Relaxed crystal structures

MgCd2Sb2 (P-3m1), relaxed in r2SCAN:
{"group": "P-3m1", "cell": {"a": 4.561, "c": 7.431}, "sites": [["Mg", "1a", 0, 0, 0], ["Cd", "2d", "1/3", "2/3", 0.3806], ["Sb", "2d", "1/3", "2/3", 0.7834]]}

BaCd2Sb2 (Pnma), relaxed in r2SCAN:
{"group": "Pnma", "cell": {"a": 11.167, "b": 4.722, "c": 12.189}, "sites": [["Ba", "4c", 0.2522, 0.25, 0.3105], ["Cd", "4c", 0.0649, 0.25, 0.6095], ["Cd", "4c", 0.0843, 0.25, 0.0441], ["Sb", "4c", 0.47, 0.25, 0.6746], ["Sb", "4c", 0.3362, 0.25, 0.021]]}

MgCd2Sb2 (P42/nmc), relaxed in r2SCAN:
{"group": "P4_2/nmc", "origin": 1, "cell": {"a": 9.548, "c": 13.323}, "sites": [["Cd", "8g", 0, 0.2209, 0.1167], ["Cd", "8g", 0, 0.2788, 0.3813], ["Mg", "8g", 0, 0.249, 0.6329], ["Sb", "4c", 0, 0, 0.2584], ["Sb", "4d", 0, 0.5, 0.2389], ["Sb", "8f", 0.2501, 0.2501, 0]]}

BaHg2As2 (Pnma), relaxed in r2SCAN:
{"group": "Pnma", "cell": {"a": 10.522, "b": 4.511, "c": 11.577}, "sites": [["Ba", "4c", 0.2459, 0.25, 0.3195], ["Hg", "4c", 0.08, 0.25, 0.6228], ["Hg", "4c", 0.0936, 0.25, 0.0468], ["As", "4c", 0.468, 0.25, 0.6733], ["As", "4c", 0.3444, 0.25, 0.0228]]}

BaHg2As2 (I41/amd), relaxed in r2SCAN:
{"group": "I4_1/amd", "origin": 2, "cell": {"a": 6.923, "c": 13.672}, "sites": [["Ba", "4a", 0, 0.75, 0.125], ["Hg", "8d", 0, 0, 0.5], ["As", "8e", 0, 0.25, 0.6325]]}

BaCd2Sb2 (I41/amd), relaxed in r2SCAN:
{"group": "I4_1/amd", "origin": 2, "cell": {"a": 7.21, "c": 14.748}, "sites": [["Ba", "4a", 0, 0.75, 0.125], ["Cd", "8d", 0, 0, 0.5], ["Sb", "8e", 0, 0.25, 0.6361]]}

CaHg2Sb2 (I41/amd), relaxed in r2SCAN:
{"group": "I4_1/amd", "origin": 2, "cell": {"a": 6.73, "c": 14.361}, "sites": [["Ca", "4a", 0, 0.75, 0.125], ["Hg", "8d", 0, 0, 0.5], ["Sb", "8e", 0, 0.25, 0.6456]]}

SrHg2Bi2 (I41/amd), relaxed in r2SCAN:
{"group": "I4_1/amd", "origin": 2, "cell": {"a": 7.032, "c": 14.996}, "sites": [["Sr", "4a", 0, 0.75, 0.125], ["Hg", "8d", 0, 0, 0.5], ["Bi", "8e", 0, 0.25, 0.6435]]}

SrCd2Sb2 (Pnma), relaxed in r2SCAN:
{"group": "Pnma", "cell": {"a": 11.086, "b": 4.637, "c": 11.924}, "sites": [["Sr", "4c", 0.2591, 0.25, 0.2982], ["Cd", "4c", 0.0755, 0.25, 0.6012], ["Cd", "4c", 0.0751, 0.25, 0.0433], ["Sb", "4c", 0.4632, 0.25, 0.6851], ["Sb", "4c", 0.3258, 0.25, 0.0055]]}

MgCd2As2 (Ibca), relaxed in r2SCAN:
{"group": "Ibca", "cell": {"a": 12.595, "b": 12.637, "c": 12.594}, "sites": [["Mg", "16f", 0.3837, 0.1422, 0.3727], ["Cd", "16f", 0.3809, 0.3907, 0.1459], ["Cd", "16f", 0.1455, 0.372, 0.3976], ["As", "8b", 0.25, 0.25, 0.25], ["As", "8c", 0.975, 0, 0.25], ["As", "8d", 0.25, 0.9774, 0], ["As", "8e", 0, 0.25, 0.9935]]}

BaCd2Sb2 (P63/mmc), relaxed in r2SCAN:
{"group": "P6_3/mmc", "cell": {"a": 4.793, "c": 16.521}, "sites": [["Ba", "2b", 0, 0, 0.25], ["Cd", "4f", "1/3", "2/3", 0.9365], ["Sb", "4f", "1/3", "2/3", 0.1168]]}
